Relaxed surfaces of SiSc4Te3 (R-3m)

Miller indices refer to the conventional cell with roughly a = 4.0 Å, c = 40.5 Å. A slab's termination, or an adsorbate's site, needn't be the most stable one. Unless it was free, the lattice is the bulk crystal's, which may come from another functional.

A (01-18) slab (16 Sc, 4 Si and 12 Te atoms), relaxed in r2SCAN with the first 16 atoms held:
32
Lattice="4.0714 0 0 0 16.523 0 0 0 23.9695" pbc="T T F"
Sc 2.036 10.294 10.349
Te 0 0.236 10.535
Sc 2.036 2.321 10.549
Si 0 8.497 10.535
Te 0 12.56 10.488
Sc 2.036 14.674 10.522
Te 0 4.434 10.582
Sc 2.036 6.7 10.721
Sc 0 8.288 13.249
Sc 0 0.314 13.448
Si 2.036 6.491 13.434
Te 2.036 10.554 13.388
Sc 0 12.667 13.421
Te 2.036 14.752 13.434
Te 2.036 2.427 13.481
Sc 0 4.694 13.62
Te 2.036 2.27 7.39
Te 2.036 14.577 7.434
Te 2.036 6.419 7.484
Si 2.036 10.458 7.586
Sc 0 12.18 7.693
Sc 0 0.163 7.791
Sc 0 4.365 7.822
Sc 0 8.644 7.914
Sc 2.036 6.344 16.056
Sc 2.036 10.623 16.147
Sc 2.036 14.825 16.179
Sc 2.036 2.808 16.277
Si 0 4.53 16.383
Te 0 0.411 16.536
Te 0 8.569 16.485
Te 0 12.718 16.579

A (0 1 -1 11) slab (16 Sc, 4 Si and 12 Te atoms), relaxed in r2SCAN with the first 12 atoms held:
32
Lattice="4.0714 0 0 2.0357 18.755 0 0 0 24.6297" pbc="T T F"
Sc 2.036 2.984 10.364
Te 4.071 5.042 10.7
Sc 2.036 7.1 11.035
Te 4.071 9.183 11.395
Sc 2.036 11.4 11.882
Si 4.071 13.204 11.977
Sc 2.036 15.008 12.071
Te 4.071 17.226 12.559
Sc 4.071 0.554 12.918
Te 2.036 2.612 13.254
Sc 4.071 4.669 13.589
Te 2.036 6.752 13.949
Te 2.036 3.581 7.438
Te 2.036 7.665 7.938
Sc 4.071 5.471 7.97
Te 2.036 11.709 8.649
Sc 4.071 9.661 8.682
Sc 4.071 13.808 9.41
Si 2.036 15.632 9.386
Sc 4.071 17.334 9.741
Te 4.071 0.876 9.939
Sc 4.071 9.031 14.409
Sc 4.071 12.685 14.549
Si 2.036 10.857 14.56
Te 2.036 14.792 15.324
Sc 4.071 16.882 15.297
Sc 2.036 2.225 15.973
Te 4.071 0.098 16.054
Te 4.071 4.22 16.684
Sc 2.036 6.479 16.722
Sc 2.036 9.833 16.974
Si 4.071 8.213 17.175

A (01-15) slab (32 Sc, 8 Si and 24 Te atoms), relaxed in r2SCAN:
64
Lattice="8.1428 0 0 2.0357 14.8033 0 0 0 27.8449" pbc="T T F"
Te 6.105 3.557 7.143
Te 8.141 13.967 7.8
Te 4.07 14.594 7.98
Sc 4.483 1.426 8.114
Sc 7.728 1.426 8.115
Sc 2.096 12.235 8.901
Sc 6.047 12.231 8.903
Si 4.069 10.519 9.128
Si 8.145 10.543 9.115
Te 4.083 6.643 9.679
Te 8.133 6.629 9.676
Sc 2.016 8.848 9.795
Sc 6.128 8.859 9.788
Sc 6.1 4.522 9.941
Sc 2.044 4.812 10.469
Te 3.995 2.582 10.637
Te 8.22 2.588 10.635
Sc 6.109 0.472 10.754
Sc 2.033 0.387 10.899
Te 2.018 13.232 11.575
Te 6.124 13.234 11.574
Sc 8.143 10.92 11.802
Sc 4.072 10.943 11.852
Si 2.042 9.219 12.411
Si 6.101 9.22 12.407
Sc 4.079 7.461 12.736
Sc 8.136 7.464 12.736
Te 6.108 5.216 12.979
Te 2.036 5.263 13.201
Sc 4.099 3.156 13.445
Sc 8.116 3.156 13.445
Te 2.035 1.125 13.947
Te 6.107 1.081 13.898
Sc 2.062 13.853 14.4
Sc 6.079 13.853 14.4
Te 8.142 11.746 14.644
Te 4.071 11.793 14.866
Sc 2.043 9.545 15.109
Sc 6.099 9.548 15.109
Si 4.077 7.789 15.438
Si 8.137 7.79 15.434
Sc 2.036 6.089 16.043
Sc 6.107 6.066 15.993
Te 4.054 3.775 16.27
Te 8.16 3.777 16.27
Sc 6.11 1.819 16.946
Sc 2.034 1.733 17.091
Te 6.184 14.427 17.208
Te 10.102 14.421 17.21
Sc 8.135 12.197 17.376
Sc 4.078 12.487 17.904
Sc 4.05 8.15 18.056
Sc 8.162 8.161 18.05
Te 2.045 10.38 18.169
Te 6.095 10.366 18.166
Si 2.033 6.466 18.729
Si 6.109 6.49 18.716
Sc 4.132 4.778 18.942
Sc 8.082 4.774 18.943
Sc 0.415 0.779 19.73
Sc 3.66 0.78 19.73
Te 6.109 2.415 19.864
Te 2.037 3.042 20.045
Te 4.074 13.452 20.702
